Relaxed surfaces of PdSnLi4 (P3m1)

Miller indices refer to the conventional cell with roughly a = 4.5 Å, c = 5.4 Å. A slab's termination, or an adsorbate's site, needn't be the most stable one. Unless it was free, the lattice is the bulk crystal's, which may come from another functional.

A (11-20) slab (16 Li, 4 Pd and 4 Sn atoms), relaxed in RPBE with the first 12 atoms held:
24
Lattice="5.6253 0 0 0 7.9962 0 0 0 21.2049" pbc="T T F"
Li 2.551 7.893 5.637
Sn 0.943 5.351 5.802
Li 3.832 5.396 5.803
Li 4.908 2.602 5.879
Li 1.907 2.764 5.915
Pd 5.482 7.872 6.216
Li 3.73 1.253 7.981
Pd 0.03 4.049 8.117
Li 1.701 6.717 8.141
Sn 0.854 1.394 8.247
Li 2.769 4.078 8.218
Li 4.746 6.607 8.338
Li 4.763 2.599 10.385
Li 2.779 0.076 10.497
Sn 0.863 5.387 10.45
Pd 0.044 0.044 10.585
Li 1.714 2.716 10.574
Li 3.744 5.239 10.728
Pd 5.521 3.884 12.496
Li 4.925 6.604 12.834
Li 1.91 6.739 12.787
Sn 0.956 1.341 12.905
Li 3.847 1.386 12.911
Li 2.58 3.882 13.082
